Relaxed structures: Cmce LaOS(201) on Fd-3m Si(110)

2 cells of LaOS(201) on 5 of Si(110), with [11-2] along [1-11]; the film is strained by +2.7% and −3.4% in the plane and +0.4% along its normal. The learned potential PET-MAD placed the film on the substrate, for up to three pairs of terminations. DFT then relaxed up to 6 Å on each side of the interface, with the rest of the substrate held and the rest of the film rigid, and the same atoms of each slab alone.

The interface (10 H, 36 La, 36 O, 36 S and 120 Si atoms), relaxed in r2SCAN+rVV10:
238
Lattice="-7.6806 5.431 0 -3.8403 -10.862 0 0 0 57.6" pbc="T T F"
H -3.832 -8.639 6.827
H -9.589 -6.282 6.827
H -5.749 -6.282 6.827
H -7.672 -3.208 6.827
H -3.832 -3.208 6.827
H -9.589 -0.851 6.827
H -5.749 -0.851 6.827
H -1.909 -0.851 6.827
H -7.672 2.223 6.827
H -3.832 2.223 6.827
Si -3.832 -9.507 8.043
Si -9.593 -5.411 8.042
Si -5.753 -5.411 8.042
Si -1.913 -5.411 8.042
Si -7.672 -4.076 8.043
Si -3.832 -4.076 8.043
Si -5.753 0.02 8.042
Si -1.913 0.02 8.042
Si -7.672 1.355 8.043
Si -3.832 1.355 8.043
Si -7.675 -8.139 9.943
Si -3.834 -8.139 9.943
Si -9.594 -6.785 9.941
Si -5.754 -6.785 9.941
Si -7.675 -2.708 9.943
Si -3.834 -2.708 9.943
Si -9.594 -1.354 9.941
Si -5.754 -1.354 9.941
Si -1.913 -1.354 9.941
Si -7.675 2.723 9.943
Si -3.836 -9.503 11.855
Si -9.598 -5.427 11.857
Si -5.758 -5.427 11.857
Si -1.918 -5.427 11.857
Si -7.677 -4.072 11.855
Si -3.836 -4.072 11.855
Si -5.758 0.004 11.857
Si -1.918 0.004 11.857
Si -7.677 1.359 11.855
Si -3.836 1.359 11.855
Si -3.84 -8.147 13.77
Si -5.76 -6.789 13.77
Si -7.681 -2.716 13.77
Si -3.84 -2.716 13.77
Si -9.601 -1.358 13.77
Si -5.76 -1.358 13.77
Si -1.92 -1.358 13.77
Si -7.681 2.716 13.77
Si -3.84 2.716 13.77
Si -5.76 4.073 13.77
Si -3.84 -9.504 15.69
Si -9.601 -5.431 15.69
Si -5.76 -5.431 15.69
Si -1.92 -5.431 15.69
Si -7.681 -4.073 15.69
Si -3.84 -4.073 15.69
Si -5.76 0 15.69
Si -1.92 0 15.69
Si -7.681 1.358 15.69
Si -3.84 1.358 15.69
Si -3.84 -8.147 17.61
Si -5.76 -6.789 17.61
Si -7.681 -2.716 17.61
Si -3.84 -2.716 17.61
Si -9.601 -1.358 17.61
Si -5.76 -1.358 17.61
Si -1.92 -1.358 17.61
Si -7.681 2.716 17.61
Si -3.84 2.715 17.61
Si -5.76 4.073 17.61
Si -3.84 -9.504 19.53
Si -9.601 -5.431 19.53
Si -5.76 -5.431 19.53
Si -1.92 -5.431 19.53
Si -7.681 -4.073 19.53
Si -3.84 -4.073 19.53
Si -5.76 0 19.53
Si -1.92 0 19.53
Si -7.681 1.358 19.53
Si -3.84 1.358 19.53
Si -3.84 -8.147 21.45
Si -5.76 -6.789 21.45
Si -7.681 -2.716 21.45
Si -3.84 -2.716 21.45
Si -9.601 -1.358 21.45
Si -5.76 -1.358 21.45
Si -1.92 -1.358 21.45
Si -7.681 2.716 21.45
Si -3.84 2.715 21.45
Si -5.76 4.073 21.45
Si -3.84 -9.504 23.37
Si -9.601 -5.431 23.37
Si -5.76 -5.431 23.37
Si -1.92 -5.431 23.37
Si -7.681 -4.073 23.37
Si -3.84 -4.073 23.37
Si -5.76 0 23.37
Si -1.92 0 23.37
Si -7.681 1.358 23.37
Si -3.84 1.358 23.37
Si -9.655 -1.446 25.213
Si -7.677 -8.122 25.319
Si -9.607 -6.76 25.282
Si -5.751 -6.767 25.326
Si -7.675 -2.708 25.255
Si -3.818 -2.726 25.311
Si -5.723 -1.377 25.288
Si -1.914 -1.318 25.346
Si -7.68 2.745 25.254
Si -3.897 -8.203 25.37
Si -1.991 -5.474 27.034
Si -7.674 1.123 26.962
Si -9.66 -5.307 27.129
Si -7.64 -4.094 27.146
Si -5.666 -0.035 27.21
Si -5.756 -5.471 27.301
Si -3.841 -4.058 27.255
Si -1.912 0.103 27.303
Si -3.831 1.439 27.293
Si -3.852 -9.346 27.507
Si -7.81 2.667 28.588
Si -7.565 -2.55 28.831
Si -2.128 -1.701 28.763
Si -5.886 3.971 28.82
Si -9.473 -1.227 29.028
Si -5.567 -1.41 29.13
Si -7.667 -7.998 29.213
Si -3.884 -3.021 29.396
Si -3.859 -7.747 29.517
Si -5.89 -6.432 29.469
S -9.06 0.294 30.434
S -10.528 -6.009 30.576
O -5.545 -0.621 30.581
O -4.096 2.206 30.706
La -8.552 -4.045 31.263
La -6.423 1.509 31.284
S -3.49 -8.228 31.659
La -5.348 -1.884 32.636
La -7.254 -7.485 32.71
S -1.224 -2.94 32.684
O -7.564 -2.717 32.858
O -8.481 -5.458 33.069
O -6.602 -0.035 33.122
O -5.541 2.69 33.144
La -8.964 -0.564 33.316
La -7.054 4.615 33.435
S -3.923 -4.52 33.51
S -1.936 0.866 33.456
S -5.371 -5.707 34.517
S -3.416 -0.227 34.509
La -8.128 -4.006 34.936
La -6.224 1.378 35.017
O -9.506 -2.057 35.15
O -10.387 -4.767 35.265
O -8.463 0.602 35.351
O -7.475 3.357 35.364
La -2.144 -2.867 35.511
La -4.084 -8.294 35.565
S -5.379 -2.58 35.696
S -7.279 -8.052 35.767
S -7.739 -6.355 36.922
S -5.819 -0.924 36.922
La -9.092 -0.706 37.149
La -7.172 4.725 37.149
O -4.694 -9.649 37.454
O -3.712 -6.938 37.462
O -2.773 -4.218 37.454
O -1.791 -1.507 37.462
La -5.033 -4.971 37.764
La -3.113 0.46 37.764
S -7.742 -3.352 38.059
S -5.822 2.079 38.059
S -9.272 -4.425 39.072
S -7.352 1.006 39.072
La -4.309 -8.242 39.371
La -2.389 -2.811 39.371
O -5.632 -6.277 39.674
O -4.649 -3.566 39.682
O -3.712 -0.846 39.674
O -2.729 1.865 39.682
La -7.929 -7.076 39.983
La -6.009 -1.645 39.983
S -9.278 -1.423 40.213
S -7.358 4.008 40.213
S -3.916 -10.573 41.345
S -1.996 -5.142 41.345
La -5.269 -4.925 41.572
La -3.349 0.506 41.572
O -7.569 -5.725 41.885
O -6.631 -3.005 41.877
O -5.649 -0.294 41.885
O -4.711 2.426 41.877
La -8.891 -3.759 42.187
La -6.97 1.672 42.187
S -3.919 -7.57 42.482
S -1.999 -2.139 42.482
S -5.449 -8.643 43.495
S -3.529 -3.212 43.495
La -8.166 -7.03 43.794
La -6.246 -1.599 43.794
O -9.49 -5.065 44.097
O -8.507 -2.353 44.105
O -7.57 0.366 44.097
O -6.587 3.078 44.105
La -2.186 -5.864 44.406
La -0.266 -0.433 44.406
S -5.455 -5.641 44.636
S -3.535 -0.21 44.636
S -5.921 -3.924 45.773
S -4.001 1.507 45.773
La -9.133 -3.718 45.989
La -7.213 1.713 45.989
O -2.88 -7.232 46.228
O -0.96 -1.801 46.228
O -3.694 -10.001 46.321
O -1.774 -4.569 46.321
La -5.087 -8.03 46.536
La -3.166 -2.599 46.536
S -7.862 -6.329 46.958
S -5.941 -0.898 46.958
S -7.452 -1.977 47.969
S -5.532 3.454 47.969
La -2.432 -6.015 48.181
La -0.512 -0.584 48.181
O -5.633 -9.416 48.339
O -3.713 -3.985 48.339
O -4.82 -6.624 48.579
O -2.9 -1.193 48.579
La -5.955 -4.495 48.836
La -4.035 0.936 48.836
S -10.025 -3.532 49.233
S -8.105 1.899 49.233
La -5.074 -8.222 50.233
La -3.154 -2.791 50.233
O -5.128 -3.619 50.616
O -3.208 1.812 50.616
S -9.914 -2.112 50.767
S -7.994 3.319 50.767

The strained slab of Cmce LaOS(201) alone (36 La, 36 O and 36 S atoms), relaxed in r2SCAN+rVV10:
108
Lattice="-7.6806 5.431 0 -3.8403 -10.862 0 0 0 33.6" pbc="T T F"
S -11.017 -4.575 6.819
S -9.097 0.856 6.819
O -7.127 -6.096 6.958
O -5.207 -0.666 6.958
La -8.195 -4.264 7.249
La -6.275 1.166 7.248
S -3.186 -8.593 8.374
S -1.267 -3.162 8.374
La -7.133 -7.339 8.734
La -5.213 -1.909 8.734
O -7.418 -2.785 8.915
O -5.498 2.646 8.914
O -8.55 -5.485 9.204
O -6.629 -0.054 9.204
La -8.886 -0.73 9.372
La -6.966 4.701 9.372
S -3.873 -4.639 9.549
S -1.953 0.792 9.549
S -5.345 -5.728 10.599
S -3.425 -0.297 10.599
La -8.131 -4.036 10.967
La -6.21 1.395 10.967
O -9.491 -2.104 11.216
O -7.571 3.327 11.216
O -10.384 -4.853 11.356
O -8.464 0.578 11.356
La -4.09 -8.384 11.56
La -2.17 -2.953 11.56
S -7.301 -8.113 11.785
S -5.38 -2.682 11.786
S -7.76 -6.418 12.929
S -5.84 -0.987 12.929
La -9.113 -0.769 13.156
La -7.193 4.662 13.156
O -4.715 -9.711 13.46
O -3.733 -7.001 13.469
O -2.795 -4.28 13.46
O -1.812 -1.57 13.469
La -5.054 -5.034 13.77
La -3.134 0.397 13.77
S -7.763 -3.414 14.065
S -5.843 2.017 14.065
S -9.293 -4.487 15.078
S -7.373 0.944 15.078
La -4.33 -8.305 15.377
La -2.409 -2.874 15.377
O -5.653 -6.34 15.681
O -4.67 -3.628 15.689
O -3.733 -0.909 15.681
O -2.75 1.803 15.689
La -7.95 -7.139 15.99
La -6.03 -1.708 15.99
S -9.299 -1.486 16.22
S -7.379 3.946 16.22
S -3.937 -10.636 17.352
S -2.017 -5.205 17.352
La -5.29 -4.987 17.579
La -3.37 0.444 17.579
O -7.59 -5.788 17.892
O -6.652 -3.068 17.884
O -5.67 -0.357 17.892
O -4.732 2.363 17.884
La -8.912 -3.822 18.193
La -6.992 1.609 18.193
S -3.94 -7.633 18.488
S -2.02 -2.202 18.488
S -5.47 -8.706 19.501
S -3.55 -3.275 19.501
La -8.187 -7.093 19.8
La -6.267 -1.662 19.8
O -9.511 -5.127 20.104
O -8.528 -2.416 20.112
O -7.591 0.304 20.104
O -6.608 3.015 20.112
La -2.207 -5.927 20.413
La -0.287 -0.496 20.413
S -5.476 -5.704 20.642
S -3.556 -0.273 20.642
S -5.942 -3.987 21.78
S -4.022 1.444 21.78
La -9.154 -3.781 21.996
La -7.234 1.65 21.996
O -2.901 -7.295 22.235
O -0.981 -1.864 22.235
O -3.715 -10.063 22.328
O -1.795 -4.632 22.328
La -5.108 -8.093 22.543
La -3.187 -2.662 22.543
S -7.883 -6.392 22.965
S -5.963 -0.961 22.965
S -7.473 -2.04 23.976
S -5.553 3.391 23.976
La -2.453 -6.078 24.187
La -0.533 -0.647 24.187
O -5.654 -9.479 24.345
O -3.734 -4.048 24.345
O -4.841 -6.687 24.586
O -2.921 -1.256 24.586
La -5.976 -4.558 24.843
La -4.056 0.873 24.843
S -10.046 -3.595 25.239
S -8.126 1.836 25.239
La -5.095 -8.285 26.239
La -3.175 -2.854 26.239
O -5.149 -3.682 26.622
O -3.229 1.749 26.622
S -9.935 -2.175 26.773
S -8.015 3.256 26.773
